Relaxed structures from a DFT study of CpH adsorbed on Al-terminated Al3Ta(110)

They can include metastable forms and reference structures, such as a clean host or a free molecule. Learned potentials proposed many of the starting structures, and made any amorphous part.

A slab (Al66C5H6Ta18), relaxed in rev-vdW-DF2 with the first 48 atoms held:
95
Lattice="10.8783 0 0 -2.7196 12.8247 0 0 0 25" pbc="T T F"
Al 1.36 2.138 6
Al 4.079 2.138 6
Al 6.799 2.138 6
Al 9.518 2.138 6
Al -1.36 6.412 6
Al 1.36 6.412 6
Al 4.079 6.412 6
Al 6.799 6.412 6
Al -1.36 10.687 6
Al 1.36 10.687 6
Al 4.079 10.687 6
Al 6.799 10.687 6
Al 0 0 7.36
Ta 2.72 0 7.36
Al 5.439 0 7.36
Ta 8.159 0 7.36
Ta 0 4.275 7.36
Al 2.72 4.275 7.36
Ta 5.439 4.275 7.36
Al 8.159 4.275 7.36
Al 0 8.55 7.36
Ta 2.72 8.55 7.36
Al 5.439 8.55 7.36
Ta 8.159 8.55 7.36
Al 1.36 2.138 8.72
Al 4.079 2.138 8.72
Al 6.799 2.138 8.72
Al 9.518 2.138 8.72
Al -1.36 6.412 8.72
Al 1.36 6.412 8.72
Al 4.079 6.412 8.72
Al 6.799 6.412 8.72
Al -1.36 10.687 8.72
Al 1.36 10.687 8.72
Al 4.079 10.687 8.72
Al 6.799 10.687 8.72
Ta 0 0 10.079
Al 2.72 0 10.079
Ta 5.439 0 10.079
Al 8.159 0 10.079
Al 0 4.275 10.079
Ta 2.72 4.275 10.079
Al 5.439 4.275 10.079
Ta 8.159 4.275 10.079
Ta 0 8.55 10.079
Al 2.72 8.55 10.079
Ta 5.439 8.55 10.079
Al 8.159 8.55 10.079
Al 6.798 2.141 11.391
Al 9.519 2.142 11.392
Al -1.361 6.418 11.41
Al 1.362 6.406 11.413
Al 4.078 6.407 11.412
Al 6.8 6.418 11.411
Al -1.359 10.691 11.414
Al 1.358 10.689 11.414
Al 4.077 10.687 11.411
Al 6.799 10.688 11.41
Al 1.359 2.131 11.457
Al 4.08 2.132 11.46
Ta 8.156 0 12.784
Ta -0.012 4.273 12.766
Ta 5.451 4.273 12.766
Ta 2.721 8.54 12.796
Ta 8.157 8.556 12.79
Ta 0.001 12.82 12.758
Al 0.008 0.031 12.998
Al 5.43 0.029 13.002
Al 2.718 4.198 13.019
Al 8.159 4.295 12.976
Al 0 8.546 13.009
Al 5.438 8.545 13.005
Al 6.815 2.165 14.01
Al 9.5 2.165 14.011
Al -1.357 6.403 14.049
Al 1.357 6.384 14.049
Al 4.079 6.385 14.048
Al 6.798 6.404 14.047
Al -1.35 10.702 14.047
Al 1.35 10.698 14.048
Al 4.074 10.689 14.048
Al 6.802 10.693 14.047
Al 1.32 2.134 14.245
Al 4.116 2.14 14.247
H 2.732 0.208 16.173
C 1.525 2.071 16.378
C 3.896 2.098 16.381
C 2.721 1.172 16.703
C 2.007 3.411 16.697
C 3.383 3.427 16.698
H 0.541 1.768 16.758
H 4.885 1.819 16.767
H 1.368 4.286 16.824
H 4.001 4.317 16.827
H 2.721 0.968 17.796

A slab (Al66C5H6Ta18), relaxed in rev-vdW-DF2 with the first 48 atoms held:
95
Lattice="10.8783 0 0 -2.7196 12.8247 0 0 0 25" pbc="T T F"
Al 1.36 2.138 6
Al 4.079 2.138 6
Al 6.799 2.138 6
Al 9.518 2.138 6
Al -1.36 6.412 6
Al 1.36 6.412 6
Al 4.079 6.412 6
Al 6.799 6.412 6
Al -1.36 10.687 6
Al 1.36 10.687 6
Al 4.079 10.687 6
Al 6.799 10.687 6
Al 0 0 7.36
Ta 2.72 0 7.36
Al 5.439 0 7.36
Ta 8.159 0 7.36
Ta 0 4.275 7.36
Al 2.72 4.275 7.36
Ta 5.439 4.275 7.36
Al 8.159 4.275 7.36
Al 0 8.55 7.36
Ta 2.72 8.55 7.36
Al 5.439 8.55 7.36
Ta 8.159 8.55 7.36
Al 1.36 2.138 8.72
Al 4.079 2.138 8.72
Al 6.799 2.138 8.72
Al 9.518 2.138 8.72
Al -1.36 6.412 8.72
Al 1.36 6.412 8.72
Al 4.079 6.412 8.72
Al 6.799 6.412 8.72
Al -1.36 10.687 8.72
Al 1.36 10.687 8.72
Al 4.079 10.687 8.72
Al 6.799 10.687 8.72
Ta 0 0 10.079
Al 2.72 0 10.079
Ta 5.439 0 10.079
Al 8.159 0 10.079
Al 0 4.275 10.079
Ta 2.72 4.275 10.079
Al 5.439 4.275 10.079
Ta 8.159 4.275 10.079
Ta 0 8.55 10.079
Al 2.72 8.55 10.079
Ta 5.439 8.55 10.079
Al 8.159 8.55 10.079
Al 1.361 2.146 11.41
Al 4.078 2.146 11.41
Al 6.799 2.133 11.41
Al 9.518 2.134 11.412
Al -1.359 6.409 11.391
Al 6.798 6.409 11.392
Al -1.358 10.691 11.411
Al 1.359 10.685 11.415
Al 4.079 10.683 11.415
Al 6.798 10.689 11.41
Al 1.361 6.415 11.467
Al 4.078 6.414 11.465
Ta 2.719 8.555 12.745
Ta 2.717 0.014 12.797
Ta -0.013 4.276 12.77
Ta 5.452 4.274 12.769
Ta 8.16 8.555 12.781
Ta 5.442 12.819 12.792
Al 0 0.005 13.001
Al 5.439 -0.001 13.007
Al 8.159 4.261 12.985
Al 2.72 4.357 13.004
Al 0.013 8.521 13.01
Al 5.426 8.515 13.008
Al 6.798 2.146 14.049
Al 9.517 2.146 14.048
Al 1.357 2.167 14.045
Al 4.085 2.167 14.045
Al 6.815 6.394 14.012
Al 9.504 6.395 14.01
Al -1.35 10.688 14.047
Al 4.064 10.663 14.048
Al 6.793 10.683 14.045
Al 1.371 10.669 14.05
Al 1.34 6.443 14.269
Al 4.099 6.436 14.27
H 2.697 4.464 16.069
C 1.535 6.345 16.401
C 3.902 6.318 16.401
C 2.708 5.395 16.662
H 0.547 6.037 16.768
H 4.882 5.987 16.767
C 3.42 7.636 16.802
C 2.047 7.651 16.802
H 1.427 8.534 16.966
H 4.06 8.504 16.967
H 2.705 5.1 17.735

A slab (Al66C5H6Ta18), relaxed in rev-vdW-DF2 with the first 48 atoms held:
95
Lattice="10.8783 0 0 -2.7196 12.8247 0 0 0 25" pbc="T T F"
Al 1.36 2.138 6
Al 4.079 2.138 6
Al 6.799 2.138 6
Al 9.518 2.138 6
Al -1.36 6.412 6
Al 1.36 6.412 6
Al 4.079 6.412 6
Al 6.799 6.412 6
Al -1.36 10.687 6
Al 1.36 10.687 6
Al 4.079 10.687 6
Al 6.799 10.687 6
Al 0 0 7.36
Ta 2.72 0 7.36
Al 5.439 0 7.36
Ta 8.159 0 7.36
Ta 0 4.275 7.36
Al 2.72 4.275 7.36
Ta 5.439 4.275 7.36
Al 8.159 4.275 7.36
Al 0 8.55 7.36
Ta 2.72 8.55 7.36
Al 5.439 8.55 7.36
Ta 8.159 8.55 7.36
Al 1.36 2.138 8.72
Al 4.079 2.138 8.72
Al 6.799 2.138 8.72
Al 9.518 2.138 8.72
Al -1.36 6.412 8.72
Al 1.36 6.412 8.72
Al 4.079 6.412 8.72
Al 6.799 6.412 8.72
Al -1.36 10.687 8.72
Al 1.36 10.687 8.72
Al 4.079 10.687 8.72
Al 6.799 10.687 8.72
Ta 0 0 10.079
Al 2.72 0 10.079
Ta 5.439 0 10.079
Al 8.159 0 10.079
Al 0 4.275 10.079
Ta 2.72 4.275 10.079
Al 5.439 4.275 10.079
Ta 8.159 4.275 10.079
Ta 0 8.55 10.079
Al 2.72 8.55 10.079
Ta 5.439 8.55 10.079
Al 8.159 8.55 10.079
Al 1.359 2.135 11.413
Al 4.08 2.137 11.412
Al 6.8 2.14 11.412
Al 9.52 2.138 11.414
Al -1.359 6.415 11.414
Al 1.359 6.411 11.414
Al 4.08 6.41 11.411
Al 6.799 6.413 11.414
Al -1.36 10.687 11.425
Al 1.357 10.689 11.397
Al 4.079 10.688 11.415
Al 6.802 10.686 11.401
Ta 8.161 0.003 12.788
Ta 0.001 4.274 12.794
Ta 5.44 4.276 12.788
Ta 2.719 8.548 12.789
Ta 8.158 8.557 12.787
Ta 0.003 12.818 12.782
Al 5.444 0.009 13
Al 2.72 4.273 13.004
Al 8.159 4.277 13.002
Al 5.437 8.544 12.999
Al -0.006 8.559 13.015
Al -2.711 12.812 13.016
Al 4.08 2.136 14.046
Al 9.52 2.137 14.048
Al 4.082 6.411 14.05
Al 1.374 10.693 14.012
Al 6.794 10.678 14.018
Al 1.363 2.126 14.055
Al 6.798 2.14 14.053
Al -1.359 6.415 14.053
Al 1.36 6.412 14.051
Al 6.804 6.418 14.05
Al -1.349 10.697 14.132
Al 4.082 10.688 14.054
H 0.575 12.577 16.371
H 8.182 9.974 16.732
H -0.054 9.917 16.827
C -2.045 10.847 16.787
C -0.672 10.815 16.809
H 7.333 12.531 16.949
C -2.501 12.221 16.962
C 1.298 0.203 17.126
C -0.169 12.202 17.096
H 1.284 1.279 17.288
H 0.334 12.214 18.084
